Relaxed point defects in Ga2Al4O9 (P-3c1)

Each is one defect in a periodic cell, named by the atoms that it adds and removes. Nearby atoms may have rearranged, and its site needn't be the most stable one. Unless it was free, the lattice is the bulk crystal's, which may come from another functional.

One interstitial C atom (Al32CGa16O72, charge +2), loosely relaxed in r2SCAN:
121
Lattice="9.669 0 0 4.8345 8.3736 0 0 0 13.1524" pbc="T T T"
Al 9.667 2.791 0.241
Al 4.833 2.857 0.218
Al 7.193 6.948 0.218
Al 12.141 6.945 0.219
Ga 4.834 0.001 0.96
O 2.98 0.111 1.007
O 5.855 1.552 1.009
O 10.5 6.712 1.006
O 7.887 0.112 1.115
O 0.935 1.443 1.079
O 3.207 2.591 1.11
O 8.03 2.654 1.079
O 5.541 4.326 1.08
O 10.367 4.277 1.078
O 3.39 5.598 1.08
O 8.237 5.674 1.114
O 5.567 6.824 1.079
Ga 9.64 0.008 1.912
Ga 2.424 4.157 1.911
Ga 7.271 4.21 1.912
Al 2.399 1.362 2.409
Al 7.231 1.431 2.407
Al 4.832 5.583 2.447
Al 9.707 5.582 2.407
C 9.669 8.369 2.854
O 8.864 1.321 3.297
O 1.673 2.832 3.297
O 6.476 2.859 3.294
O 3.96 4.155 3.294
O 8.796 4.222 3.295
O 6.506 5.543 3.294
O 11.322 5.522 3.293
O 13.701 7.052 3.296
O 6.37 8.368 3.294
O 6.172 0.049 3.405
O 4.113 1.146 3.397
O 9.038 7.189 3.4
Al 9.667 2.792 4.137
Al 4.867 2.802 4.184
Al 12.08 6.939 4.189
Al 7.22 7.003 4.188
Ga 9.645 0.002 4.678
Ga 2.426 4.166 4.678
Ga 7.262 4.206 4.677
Ga 4.837 0 5.199
O 10.42 1.552 5.505
O 3.4 2.718 5.489
O 8.218 2.759 5.505
O 5.532 4.079 5.511
O 10.364 4.062 5.505
O 12.85 5.729 5.511
O 8.03 5.774 5.487
O 5.787 6.94 5.511
O 12.737 8.256 5.486
O 5.631 1.597 5.561
O 10.652 6.883 5.562
O 7.89 8.267 5.56
Al 4.833 5.582 6.345
Al 2.382 1.423 6.373
Al 7.293 1.412 6.374
Al 9.66 5.538 6.374
Al 9.668 2.791 6.82
Al 4.847 2.815 6.857
Al 7.225 6.979 6.859
Al 12.097 6.955 6.86
O 6.556 0.111 7.648
O 3.876 1.437 7.647
O 8.903 6.826 7.648
O 1.722 0.123 7.683
O 8.703 1.439 7.66
O 1.652 2.632 7.66
O 6.497 2.634 7.682
O 4.144 4.304 7.66
O 8.979 4.303 7.66
O 6.285 5.626 7.659
O 11.117 5.617 7.684
O 4.07 6.819 7.659
Ga 4.832 0.001 8.489
Ga 9.663 0.001 8.493
Ga 2.418 4.182 8.493
Ga 7.253 4.192 8.493
Al 2.405 1.392 9.034
Al 7.253 1.407 9.034
Al 4.833 5.582 9.016
Al 9.676 5.575 9.034
O 5.595 1.328 9.864
O 10.421 1.326 9.866
O 3.195 2.841 9.88
O 8.021 2.871 9.866
O 5.728 4.203 9.858
O 10.559 4.177 9.867
O 3.191 5.497 9.857
O 8.027 5.535 9.881
O 5.581 7.047 9.858
O 10.437 7.051 9.864
O 8.137 8.369 9.863
O 12.946 8.372 9.881
Al 4.859 2.811 10.695
Al 9.667 2.791 10.706
Al 12.089 6.945 10.695
Al 7.22 6.992 10.696
Ga 4.833 0 11.158
Ga 9.648 0.003 11.233
Ga 2.423 4.168 11.233
Ga 7.262 4.203 11.233
O 6.285 2.771 12.03
O 11.341 5.731 12.03
O 6.541 8.247 12.031
O 4.081 1.502 12.137
O 8.902 1.558 12.075
O 11.117 2.745 12.073
O 4.148 4.065 12.077
O 8.982 4.071 12.075
O 6.49 5.749 12.078
O 13.529 6.935 12.078
O 8.742 6.97 12.135
O 11.344 8.274 12.137
Al 2.361 1.386 12.885
Al 7.267 1.448 12.884
Al 9.704 5.541 12.884
Al 4.833 5.583 12.916

One interstitial C atom (Al32CGa16O72, charge +4), relaxed in r2SCAN:
121
Lattice="9.669 0 0 4.8345 8.3736 0 0 0 13.1524" pbc="T T T"
Al 9.667 2.791 0.242
Al 4.833 2.857 0.247
Al 7.192 6.945 0.248
Al 12.142 6.944 0.248
Ga 4.83 0.001 0.528
O 3.057 0.086 1.074
O 7.888 0.125 1.106
O 0.945 1.425 1.068
O 5.796 1.493 1.071
O 3.197 2.582 1.107
O 8.01 2.654 1.067
O 5.542 4.326 1.079
O 10.377 4.295 1.067
O 3.391 5.595 1.079
O 8.248 5.666 1.106
O 5.565 6.824 1.079
O 10.479 6.795 1.071
Ga 9.626 -0.001 1.912
Ga 2.437 4.151 1.912
Ga 7.27 4.224 1.911
Al 2.373 1.353 2.382
Al 7.235 1.454 2.381
Al 9.725 5.567 2.381
Al 4.832 5.582 2.452
O 1.528 0 3.288
C 4.833 0 3.29
O 6.132 0.001 3.289
O 4.183 1.125 3.289
O 8.853 1.323 3.284
O 1.677 2.821 3.284
O 6.485 2.862 3.288
O 3.968 4.143 3.292
O 8.802 4.231 3.283
O 11.319 5.513 3.288
O 6.512 5.554 3.292
O 13.688 7.051 3.293
O 9.018 7.248 3.289
Al 9.667 2.792 4.124
Al 4.891 2.807 4.195
Al 12.069 6.92 4.195
Al 7.207 7.021 4.195
Ga 9.626 0.001 4.665
Ga 2.436 4.151 4.665
Ga 7.271 4.223 4.664
O 10.4 1.55 5.497
O 5.645 1.581 5.504
O 3.414 2.709 5.47
O 8.226 2.779 5.496
O 10.377 4.047 5.497
O 5.543 4.08 5.508
O 12.845 5.72 5.509
O 8.032 5.791 5.469
O 5.78 6.95 5.509
O 10.631 6.881 5.505
O 12.722 8.249 5.47
O 7.892 8.287 5.503
Ga 4.831 0.001 6.051
Al 2.358 1.429 6.327
Al 7.308 1.431 6.327
Al 9.668 5.517 6.328
Al 4.833 5.583 6.334
Al 4.875 2.842 6.833
Al 9.668 2.792 6.815
Al 12.108 6.918 6.835
Al 7.186 6.99 6.834
O 6.454 0.079 7.544
O 3.957 1.363 7.541
O 8.925 6.934 7.541
O 1.721 0.135 7.678
O 8.68 1.431 7.656
O 1.672 2.617 7.657
O 6.505 2.631 7.678
O 4.154 4.3 7.656
O 8.983 4.328 7.657
O 6.284 5.636 7.656
O 11.108 5.612 7.679
O 4.062 6.813 7.656
Ga 2.434 4.174 8.484
Ga 7.254 4.21 8.485
Ga 14.482 8.367 8.484
Ga 4.833 0 8.615
Al 2.355 1.39 9.036
Al 7.275 1.451 9.034
Al 9.704 5.532 9.036
Al 4.833 5.584 9.012
O 3.293 0 9.864
O 8.071 0 9.863
O 5.603 1.335 9.863
O 10.397 1.317 9.869
O 3.214 2.804 9.864
O 8.026 2.897 9.869
O 5.745 4.215 9.859
O 10.58 4.159 9.87
O 3.192 5.478 9.859
O 8.05 5.57 9.864
O 10.438 7.04 9.863
O 5.563 7.057 9.859
Al 4.869 2.843 10.69
Al 9.667 2.791 10.716
Al 12.11 6.924 10.693
Al 7.19 6.984 10.693
Ga 4.833 0.001 11.114
Ga 9.647 0.007 11.243
Ga 2.418 4.165 11.243
Ga 7.268 4.201 11.244
O 6.273 2.762 12.049
O 8.897 1.561 12.072
O 11.118 2.739 12.072
O 4.148 4.045 12.071
O 8.988 4.074 12.073
O 11.339 5.744 12.05
O 6.506 5.757 12.071
O 13.515 6.943 12.072
O 6.554 8.24 12.05
O 4.091 1.438 12.189
O 8.789 7.01 12.185
O 11.29 8.294 12.181
Al 2.351 1.385 12.895
Al 7.273 1.456 12.893
Al 9.708 5.532 12.894
Al 4.833 5.582 12.913

One interstitial C atom (Al32CGa16O72), loosely relaxed in r2SCAN:
121
Lattice="9.669 0 0 4.8345 8.3736 0 0 0 13.1524" pbc="T T T"
Al 4.83 2.788 0.214
Al 9.646 2.816 0.193
Al 7.215 6.964 0.201
Al 12.066 6.973 0.207
O 2.997 0.105 1.032
O 0.86 1.405 0.991
O 5.861 1.472 0.992
O 8.03 2.65 1.046
O 10.346 4.324 1.036
O 5.564 6.789 1.035
O 7.902 0.105 1.052
O 3.152 2.598 1.072
O 5.514 4.289 1.071
O 3.359 5.613 1.052
O 8.208 5.649 1.065
O 10.413 6.845 1.064
Ga 4.792 0.043 1.807
Ga 7.271 4.2 1.892
Ga 12.067 4.182 1.893
Ga 14.403 8.299 1.877
Al 2.113 1.339 2.294
Al 7.236 1.409 2.429
Al 4.838 5.57 2.423
Al 9.677 5.62 2.438
C 4.381 1.481 3.096
O 11.22 2.9 3.186
O 6.209 8.276 3.21
O 6.405 0.002 3.341
O 8.889 1.325 3.268
O 6.621 2.933 3.295
O 3.96 4.205 3.297
O 8.815 4.234 3.286
O 6.492 5.523 3.277
O 11.325 5.517 3.279
O 13.702 7.01 3.26
O 8.904 7.076 3.312
O 3.241 1.295 3.654
Al 9.657 2.799 4.11
Al 7.24 7 4.113
Al 12.112 6.95 4.136
Al 5.011 2.944 4.196
Ga 14.5 8.372 4.645
Ga 2.443 4.171 4.652
Ga 7.347 4.229 4.663
Ga 9.762 8.289 4.749
O 5.63 1.546 5.523
O 10.477 1.553 5.458
O 8.253 2.743 5.494
O 5.608 4.1 5.518
O 10.385 4.064 5.49
O 12.889 5.734 5.498
O 8.057 5.754 5.506
O 5.823 6.942 5.49
O 10.688 6.88 5.522
O 7.99 8.232 5.528
O 12.8 8.25 5.507
O 3.441 2.816 5.559
Al 2.463 1.409 6.306
Al 7.287 1.392 6.341
Al 4.868 5.594 6.341
Al 9.698 5.557 6.356
Al 4.856 2.794 6.841
Al 9.704 2.781 6.793
Al 7.283 6.981 6.81
Al 12.123 6.964 6.819
O 1.753 0.117 7.641
O 6.59 0.107 7.648
O 8.731 1.439 7.636
O 1.676 2.626 7.639
O 9.009 4.292 7.644
O 6.316 5.638 7.649
O 4.096 6.816 7.649
O 3.893 1.439 7.655
O 6.512 2.629 7.653
O 4.186 4.311 7.667
O 11.15 5.618 7.658
O 8.934 6.807 7.656
Ga 0.025 0.002 8.466
Ga 2.442 4.179 8.472
Ga 7.273 4.191 8.469
Ga 9.691 8.369 8.474
Al 2.431 1.39 8.994
Al 7.266 1.395 9.007
Al 4.846 5.581 9.011
Al 9.687 5.58 9.014
O 0.777 1.327 9.84
O 5.611 1.325 9.848
O 8.029 2.864 9.839
O 5.73 4.189 9.849
O 8.029 5.515 9.848
O 5.605 7.046 9.845
O 8.149 8.372 9.849
O 12.981 8.37 9.844
O 3.192 2.857 9.852
O 10.566 4.182 9.853
O 3.193 5.512 9.859
O 10.445 7.045 9.852
Al 4.845 2.792 10.692
Al 9.673 2.787 10.681
Al 7.253 6.979 10.686
Al 12.09 6.979 10.693
Ga 7.253 4.192 11.216
Ga 12.082 4.192 11.229
Ga 9.673 8.368 11.221
Ga 14.489 8.372 11.215
O 8.888 1.565 12.029
O 6.285 2.758 12.027
O 8.979 4.082 12.045
O 6.549 8.248 12.021
O 11.4 8.258 12.043
O 4.067 1.548 12.057
O 11.117 2.745 12.051
O 4.137 4.063 12.064
O 6.475 5.736 12.054
O 11.309 5.749 12.058
O 8.693 6.937 12.057
O 13.529 6.931 12.056
Al 2.404 1.378 12.847
Al 7.25 1.41 12.879
Al 4.817 5.571 12.897
Al 9.655 5.589 12.9

One interstitial C atom (Al32CGa16O72, charge -2), loosely relaxed in r2SCAN:
121
Lattice="9.669 0 0 4.8345 8.3736 0 0 0 13.1524" pbc="T T T"
Al 4.847 2.789 0.226
Al 9.665 2.818 0.216
Al 12.111 7.01 0.245
Al 7.233 6.997 0.264
O 3.125 0.142 1.043
O 5.828 1.433 1.038
O 0.982 1.513 1.015
O 8.012 2.663 1.034
O 10.338 4.347 1.024
O 3.376 5.627 1.04
O 7.988 0.133 1.079
O 3.196 2.666 1.053
O 5.521 4.295 1.062
O 8.209 5.646 1.081
O 5.589 6.805 1.079
O 10.444 6.837 1.054
Ga 7.248 4.184 1.915
Ga 12.069 4.24 1.867
Ga 9.679 8.372 1.896
Ga 0.097 0.08 2.033
Al 7.242 1.387 2.434
Al 2.467 1.499 2.434
Al 4.826 5.591 2.447
Al 9.667 5.567 2.441
O 4.247 1.355 3.168
O 11.235 3.075 3.152
O 8.81 1.424 3.278
O 6.483 2.856 3.276
O 3.944 4.175 3.272
O 8.76 4.197 3.288
O 6.464 5.429 3.303
O 11.299 5.55 3.275
O 13.637 6.944 3.279
O 8.945 7.015 3.298
O 11.216 8.356 3.284
C 6.297 8.301 3.464
O 2.118 1.084 4.095
Al 4.844 2.787 4.115
Al 9.65 2.766 4.139
Al 12.059 6.963 4.135
Al 7.289 6.844 4.171
Ga 12.058 4.181 4.618
Ga 9.665 8.344 4.639
Ga 7.223 4.127 4.675
Ga 4.822 8.228 4.708
O 5.586 1.518 5.499
O 3.371 2.737 5.475
O 8.15 2.747 5.544
O 5.493 4.018 5.512
O 10.34 4.038 5.5
O 8.012 5.649 5.522
O 12.829 5.692 5.528
O 10.626 6.891 5.51
O 12.751 8.211 5.52
O 8.057 8.084 5.64
O 10.207 1.524 5.658
O 5.786 6.801 5.651
Al 2.327 1.287 5.984
Al 7.233 1.365 6.347
Al 9.66 5.541 6.346
Al 4.802 5.503 6.382
Al 4.787 2.73 6.808
Al 12.068 6.939 6.813
Al 9.635 2.757 6.854
Al 7.232 6.916 6.861
O 1.704 0.076 7.649
O 6.539 0.073 7.662
O 3.863 1.409 7.661
O 8.641 1.418 7.712
O 1.625 2.624 7.665
O 6.445 2.591 7.672
O 4.134 4.258 7.67
O 8.97 4.264 7.684
O 6.276 5.566 7.728
O 11.105 5.599 7.664
O 8.89 6.744 7.707
O 4.036 6.774 7.691
Ga 2.397 4.148 8.472
Ga 7.239 4.133 8.499
Ga 4.824 8.349 8.47
Ga 9.635 8.346 8.466
Al 2.403 1.38 8.91
Al 7.231 1.363 9.024
Al 4.828 5.557 9.037
Al 9.65 5.565 9.028
O 0.757 1.31 9.85
O 5.592 1.305 9.878
O 3.171 2.842 9.853
O 8 2.843 9.871
O 5.705 4.163 9.884
O 10.541 4.181 9.867
O 3.173 5.494 9.872
O 8.006 5.496 9.892
O 5.589 7.028 9.88
O 10.427 7.032 9.875
O 8.121 8.361 9.853
O 12.958 8.352 9.875
Al 4.814 2.773 10.705
Al 9.668 2.779 10.697
Al 7.245 6.977 10.719
Al 12.08 6.964 10.719
Ga 9.667 0 11.24
Ga 2.419 4.187 11.233
Ga 9.664 8.371 11.238
Ga 7.242 4.184 11.253
O 11.121 2.757 12.039
O 4.062 1.56 12.061
O 8.902 1.566 12.05
O 6.284 2.739 12.064
O 4.15 4.073 12.065
O 8.978 4.085 12.059
O 6.483 5.745 12.078
O 11.322 5.75 12.061
O 8.698 6.939 12.072
O 13.54 6.932 12.067
O 6.559 8.26 12.071
O 11.406 8.262 12.074
Al 2.406 1.409 12.909
Al 7.269 1.4 12.919
Al 4.836 5.587 12.926
Al 9.668 5.603 12.908

One interstitial C atom (Al32CGa16O72, charge -1, atomic moments summing to 0.8 μB), loosely relaxed in r2SCAN:
121
Lattice="9.669 0 0 4.8345 8.3736 0 0 0 13.1524" pbc="T T T"
Al 4.814 2.768 0.24
Al 9.635 2.814 0.192
Al 7.212 6.962 0.202
Al 12.052 6.975 0.217
O 2.989 0.11 1.01
O 7.922 0.102 1.026
O 0.851 1.403 0.979
O 5.847 1.453 1.005
O 3.118 2.609 1.041
O 8.018 2.643 1.045
O 10.333 4.328 1.021
O 3.353 5.612 1.05
O 8.188 5.627 1.038
O 5.562 6.775 1.026
O 5.5 4.279 1.073
O 10.397 6.847 1.054
Ga 4.759 0.034 1.887
Ga 7.255 4.186 1.898
Ga 12.057 4.186 1.888
Ga 14.412 8.287 1.876
Al 2.117 1.385 2.275
Al 7.232 1.381 2.431
Al 4.836 5.546 2.436
Al 9.671 5.595 2.433
O 11.142 2.969 3.14
O 6.214 8.257 3.181
C 4.356 1.277 3.3
O 8.895 1.321 3.262
O 6.58 2.893 3.297
O 3.957 4.165 3.294
O 8.777 4.213 3.274
O 6.482 5.506 3.277
O 11.327 5.515 3.272
O 4.055 6.985 3.266
O 8.882 6.98 3.282
O 11.352 8.323 3.292
O 3.082 1.419 3.675
Al 9.638 2.803 4.102
Al 12.121 6.939 4.126
Al 7.266 7.002 4.101
Al 4.976 2.856 4.22
Ga 2.441 4.154 4.626
Ga 4.85 8.371 4.626
Ga 4.979 0.036 4.696
Ga 7.318 4.225 4.659
O 10.482 1.566 5.449
O 8.266 2.757 5.497
O 5.599 4.104 5.513
O 10.39 4.081 5.486
O 8.052 5.74 5.51
O 12.884 5.732 5.492
O 5.825 6.941 5.486
O 10.683 6.933 5.508
O 7.996 8.214 5.53
O 12.832 8.258 5.523
O 5.706 1.595 5.636
O 3.459 2.831 5.589
Al 2.485 1.4 6.257
Al 4.869 5.595 6.331
Al 9.704 5.588 6.33
Al 7.332 1.404 6.371
Al 9.725 2.8 6.785
Al 7.29 6.988 6.793
Al 12.126 6.981 6.803
Al 4.891 2.798 6.861
O 1.757 0.123 7.635
O 8.754 1.457 7.646
O 1.688 2.634 7.632
O 9.024 4.305 7.643
O 11.158 5.632 7.648
O 4.098 6.818 7.646
O 6.615 0.113 7.674
O 3.902 1.443 7.662
O 6.539 2.653 7.705
O 4.199 4.319 7.676
O 6.322 5.647 7.65
O 8.941 6.814 7.655
Ga 0.034 0.004 8.461
Ga 4.866 0.002 8.468
Ga 2.448 4.186 8.463
Ga 7.291 4.212 8.475
Al 2.438 1.395 8.974
Al 7.269 1.409 9.022
Al 4.852 5.584 9.007
Al 9.694 5.587 9
O 3.314 0 9.843
O 8.151 0.002 9.849
O 0.783 1.332 9.835
O 10.57 4.188 9.845
O 8.034 5.52 9.847
O 5.607 7.048 9.84
O 5.613 1.328 9.859
O 3.196 2.862 9.85
O 8.037 2.871 9.853
O 5.731 4.198 9.865
O 3.195 5.518 9.855
O 10.447 7.048 9.85
Al 4.845 2.796 10.704
Al 9.679 2.792 10.681
Al 7.252 6.984 10.684
Al 12.091 6.981 10.696
Ga 9.647 0 11.216
Ga 7.25 4.187 11.226
Ga 12.081 4.195 11.223
Ga 9.668 8.371 11.222
O 8.884 1.567 12.026
O 11.109 2.746 12.038
O 6.279 2.753 12.041
O 8.98 4.084 12.041
O 6.469 5.735 12.047
O 8.687 6.937 12.047
O 6.541 8.249 12.011
O 11.396 8.256 12.04
O 4.061 1.55 12.054
O 4.132 4.06 12.064
O 11.305 5.75 12.054
O 13.525 6.924 12.052
Al 2.396 1.376 12.842
Al 7.244 1.403 12.889
Al 4.813 5.567 12.9
Al 9.647 5.596 12.902

One interstitial C atom (Al32CGa16O72, charge +1, atomic moments summing to 0.8 μB), loosely relaxed in r2SCAN:
121
Lattice="9.669 0 0 4.8345 8.3736 0 0 0 13.1524" pbc="T T T"
Al 4.825 2.785 0.207
Al 9.633 2.803 0.183
Al 7.229 6.962 0.204
Al 12.085 6.958 0.191
O 0.854 1.391 0.977
O 5.82 1.438 1.015
O 10.341 4.299 1.041
O 5.579 6.79 1.044
O 3.043 0.117 1.058
O 7.892 0.098 1.056
O 3.149 2.593 1.095
O 8.007 2.635 1.051
O 5.512 4.281 1.076
O 3.372 5.61 1.059
O 8.216 5.646 1.072
O 10.44 6.795 1.051
Ga 9.675 8.331 1.77
Ga 7.264 4.199 1.888
Ga 12.062 4.195 1.889
Ga 14.401 8.294 1.872
Al 2.08 1.374 2.27
Al 7.242 1.413 2.425
Al 4.844 5.572 2.417
Al 9.675 5.595 2.429
C 4.355 1.549 3.062
O 11.231 2.894 3.202
O 6.248 8.312 3.217
O 6.348 0.01 3.306
O 8.889 1.323 3.266
O 6.586 2.923 3.3
O 3.966 4.201 3.305
O 8.807 4.223 3.286
O 6.496 5.525 3.28
O 11.326 5.516 3.279
O 13.714 7.022 3.26
O 8.918 7.114 3.282
O 3.3 1.326 3.629
Al 9.656 2.794 4.123
Al 7.242 7.002 4.113
Al 12.115 6.958 4.131
Al 5.019 3.017 4.249
Ga 9.666 0.007 4.654
Ga 2.428 4.195 4.671
Ga 7.36 4.242 4.67
Ga 9.767 8.265 4.791
O 5.61 1.563 5.475
O 10.477 1.559 5.462
O 8.247 2.747 5.491
O 3.44 2.816 5.539
O 5.623 4.123 5.544
O 10.376 4.064 5.49
O 12.896 5.743 5.495
O 8.067 5.778 5.491
O 10.695 6.866 5.517
O 5.829 6.954 5.486
O 7.989 8.258 5.509
O 12.78 8.258 5.483
Al 2.453 1.415 6.334
Al 7.28 1.399 6.336
Al 4.87 5.614 6.354
Al 9.696 5.555 6.366
Al 9.697 2.782 6.803
Al 7.282 6.986 6.815
Al 12.122 6.966 6.823
Al 4.848 2.803 6.864
O 1.755 0.121 7.641
O 6.577 0.112 7.629
O 8.726 1.437 7.634
O 1.674 2.629 7.64
O 6.506 2.625 7.644
O 9.001 4.295 7.641
O 4.095 6.825 7.647
O 8.933 6.814 7.649
O 3.893 1.441 7.652
O 4.18 4.318 7.665
O 6.316 5.645 7.654
O 11.146 5.62 7.658
Ga 0.024 0.004 8.471
Ga 2.438 4.183 8.476
Ga 7.269 4.19 8.471
Ga 9.688 8.369 8.48
Al 2.43 1.389 9.007
Al 7.264 1.393 9.006
Al 4.846 5.583 9.018
Al 9.684 5.577 9.02
O 0.776 1.324 9.844
O 5.61 1.322 9.847
O 8.025 2.861 9.836
O 5.606 7.046 9.85
O 10.444 7.043 9.849
O 12.977 8.367 9.841
O 3.193 2.855 9.852
O 5.729 4.185 9.851
O 10.565 4.178 9.851
O 3.194 5.508 9.858
O 8.029 5.511 9.853
O 8.147 8.368 9.852
Al 4.845 2.788 10.69
Al 9.669 2.785 10.676
Al 7.254 6.973 10.688
Al 12.092 6.974 10.685
Ga 2.415 4.184 11.225
Ga 7.248 4.181 11.217
Ga 9.673 8.362 11.217
Ga 14.493 8.367 11.216
O 8.884 1.556 12.029
O 6.28 2.743 12.042
O 8.974 4.071 12.047
O 6.557 8.242 12.036
O 11.397 8.247 12.047
O 4.066 1.544 12.06
O 11.118 2.74 12.052
O 4.138 4.057 12.07
O 6.483 5.729 12.059
O 11.315 5.737 12.052
O 8.701 6.933 12.067
O 13.536 6.925 12.059
Al 2.407 1.375 12.83
Al 7.246 1.393 12.874
Al 4.829 5.567 12.893
Al 9.663 5.571 12.887

One interstitial C atom (Al32CGa16O72, charge +3, atomic moments summing to 0.8 μB), loosely relaxed in r2SCAN:
121
Lattice="9.669 0 0 4.8345 8.3736 0 0 0 13.1524" pbc="T T T"
Al 9.667 2.791 0.244
Al 4.826 2.86 0.225
Al 7.194 6.938 0.225
Al 12.146 6.95 0.225
Ga 4.833 0.002 0.872
O 3.014 0.096 1.044
O 5.826 1.528 1.043
O 10.493 6.751 1.043
O 7.896 0.121 1.099
O 0.947 1.434 1.071
O 3.197 2.592 1.099
O 8.018 2.65 1.07
O 5.538 4.324 1.074
O 10.369 4.291 1.07
O 3.39 5.601 1.074
O 8.241 5.661 1.099
O 5.569 6.823 1.074
Ga 9.636 0.002 1.908
Ga 2.43 4.159 1.908
Ga 7.268 4.214 1.908
Al 2.392 1.367 2.407
Al 7.237 1.431 2.407
Al 9.704 5.577 2.407
Al 4.833 5.583 2.455
C 4.833 0 3.052
O 6.184 0.032 3.32
O 4.13 1.154 3.32
O 8.865 1.322 3.289
O 1.673 2.831 3.289
O 6.482 2.86 3.287
O 3.965 4.143 3.29
O 8.796 4.221 3.289
O 11.319 5.516 3.287
O 6.514 5.552 3.29
O 13.689 7.054 3.291
O 9.02 7.189 3.321
O 6.366 8.372 3.287
Al 9.668 2.792 4.128
Al 4.869 2.76 4.172
Al 7.26 7.024 4.172
Al 12.04 6.963 4.173
Ga 2.442 4.166 4.662
Ga 7.256 4.22 4.662
Ga 14.471 8.362 4.662
O 10.402 1.548 5.499
O 5.646 1.589 5.516
O 3.405 2.716 5.482
O 8.224 2.778 5.499
O 10.377 4.049 5.499
O 5.533 4.075 5.505
O 12.846 5.73 5.506
O 8.03 5.779 5.482
O 5.789 6.943 5.506
O 10.638 6.877 5.517
O 7.885 8.283 5.516
O 12.734 8.253 5.482
Ga 4.832 0.001 5.982
Al 2.359 1.43 6.335
Al 7.308 1.428 6.335
Al 9.667 5.517 6.335
Al 4.833 5.583 6.327
Al 4.869 2.841 6.829
Al 9.668 2.791 6.813
Al 12.11 6.923 6.83
Al 7.189 6.985 6.83
O 6.462 0.083 7.554
O 3.95 1.367 7.552
O 8.925 6.925 7.552
O 1.72 0.132 7.68
O 8.683 1.434 7.658
O 1.667 2.617 7.658
O 6.503 2.632 7.68
O 4.152 4.302 7.656
O 8.984 4.324 7.658
O 6.283 5.633 7.655
O 11.111 5.612 7.68
O 4.065 6.813 7.655
Ga 2.433 4.175 8.484
Ga 7.253 4.208 8.484
Ga 14.483 8.366 8.484
Ga 4.833 0 8.627
Al 2.364 1.386 9.036
Al 7.267 1.445 9.035
Al 9.702 5.543 9.036
Al 4.833 5.583 9.013
O 3.299 0.007 9.874
O 8.083 -0.001 9.855
O 5.606 1.326 9.874
O 10.401 1.32 9.866
O 3.208 2.815 9.856
O 8.026 2.892 9.866
O 5.737 4.206 9.856
O 10.575 4.162 9.866
O 3.188 5.488 9.856
O 8.042 5.56 9.855
O 10.428 7.042 9.874
O 5.573 7.055 9.856
Al 4.86 2.823 10.696
Al 9.667 2.791 10.716
Al 12.098 6.94 10.697
Al 7.21 6.986 10.697
Ga 4.833 0 11.204
Ga 9.65 0.005 11.238
Ga 2.42 4.169 11.238
Ga 7.263 4.2 11.238
O 6.28 2.764 12.042
O 11.338 5.738 12.042
O 6.549 8.245 12.042
O 8.9 1.56 12.068
O 11.117 2.743 12.068
O 4.148 4.06 12.064
O 8.985 4.071 12.068
O 6.494 5.751 12.065
O 13.525 6.936 12.065
O 4.082 1.491 12.158
O 8.751 6.977 12.156
O 11.336 8.279 12.156
Al 2.36 1.39 12.889
Al 7.274 1.447 12.889
Al 9.7 5.537 12.889
Al 4.833 5.582 12.915

One interstitial Ni atom (Al32Ga16NiO72, charge +2, atomic moments summing to 1.9 μB), loosely relaxed in r2SCAN:
121
Lattice="9.669 0 0 4.8345 8.3736 0 0 0 13.1524" pbc="T T T"
Al 9.67 2.797 0.216
Al 7.258 6.989 0.217
Al 12.095 6.98 0.216
O 5.743 1.443 1.047
O 3.215 2.694 1.046
O 5.561 4.257 1.046
O 3.109 0.147 1.079
O 7.931 0.126 1.076
O 0.98 1.457 1.076
O 8.001 2.624 1.079
O 10.33 4.304 1.076
O 3.408 5.621 1.079
O 8.233 5.664 1.077
O 5.608 6.811 1.076
O 10.459 6.799 1.077
Ga 0.005 0.007 1.897
Ga 7.33 4.224 1.893
Ga 12.026 4.24 1.893
Ga 9.665 8.301 1.892
Ni 4.84 2.798 2.181
Al 2.359 1.378 2.447
Al 7.309 1.36 2.446
Al 9.674 5.588 2.445
Al 4.849 5.655 2.447
O 6.348 0.011 3.28
O 8.927 1.332 3.284
O 4.044 1.39 3.309
O 6.457 2.812 3.309
O 1.671 2.884 3.281
O 4.016 4.19 3.308
O 8.779 4.188 3.286
O 6.498 5.497 3.279
O 11.334 5.514 3.286
O 8.909 7.064 3.286
O 13.733 7.07 3.284
O 6.362 8.363 3.284
Al 9.674 2.793 4.146
Al 7.253 6.985 4.145
Al 12.094 6.986 4.146
Al 4.839 2.797 4.449
Ga 0.005 0.006 4.686
Ga 7.279 4.219 4.696
Ga 12.056 4.2 4.697
Ga 9.685 8.346 4.696
O 10.441 1.569 5.488
O 8.204 2.745 5.488
O 10.339 4.077 5.493
O 12.87 5.738 5.488
O 8.031 5.767 5.493
O 5.81 6.933 5.488
O 10.65 6.921 5.493
O 7.946 8.282 5.487
O 12.77 8.263 5.487
O 5.586 1.536 5.56
O 3.374 2.781 5.56
O 5.557 4.075 5.56
Al 2.408 1.399 6.359
Al 7.266 1.391 6.36
Al 4.843 5.602 6.359
Al 9.673 5.589 6.352
Al 9.67 2.797 6.82
Al 7.258 6.988 6.82
Al 12.093 6.981 6.82
Al 4.839 2.797 6.955
O 1.733 0.12 7.647
O 8.712 1.445 7.647
O 8.988 4.31 7.648
O 11.124 5.634 7.647
O 4.074 6.827 7.647
O 8.91 6.823 7.647
O 6.577 0.114 7.652
O 3.864 1.439 7.678
O 1.646 2.634 7.652
O 6.504 2.633 7.678
O 4.15 4.321 7.678
O 6.294 5.644 7.652
Ga 0.005 0.007 8.476
Ga 7.269 4.207 8.475
Ga 12.072 4.196 8.475
Ga 9.68 8.363 8.475
Al 2.411 1.389 9.019
Al 7.273 1.4 9.018
Al 4.833 5.604 9.018
Al 9.674 5.589 9.019
O 5.608 1.319 9.833
O 3.174 2.872 9.833
O 5.736 4.202 9.833
O 8.146 0.009 9.865
O 0.77 1.33 9.865
O 8.03 2.869 9.859
O 10.555 4.195 9.862
O 8.025 5.523 9.861
O 12.851 5.526 9.858
O 5.602 7.056 9.865
O 10.442 7.05 9.861
O 8.14 8.372 9.859
Al 4.839 2.798 10.557
Al 9.675 2.797 10.696
Al 7.255 6.984 10.696
Al 12.093 6.986 10.696
Ga 0.006 0.007 11.224
Ga 7.272 4.202 11.214
Ga 12.076 4.204 11.213
Ga 9.675 8.362 11.213
O 4.04 1.559 12.005
O 6.311 2.724 12.005
O 4.167 4.109 12.005
O 8.922 1.562 12.075
O 11.137 2.76 12.076
O 8.983 4.076 12.076
O 6.492 5.737 12.076
O 11.33 5.748 12.076
O 8.708 6.945 12.076
O 13.538 6.952 12.075
O 6.563 8.254 12.076
O 11.393 8.271 12.076
Al 2.404 1.385 12.881
Al 7.281 1.395 12.88
Al 4.834 5.613 12.881
Al 9.674 5.589 12.896
Al 4.839 2.797 13.074
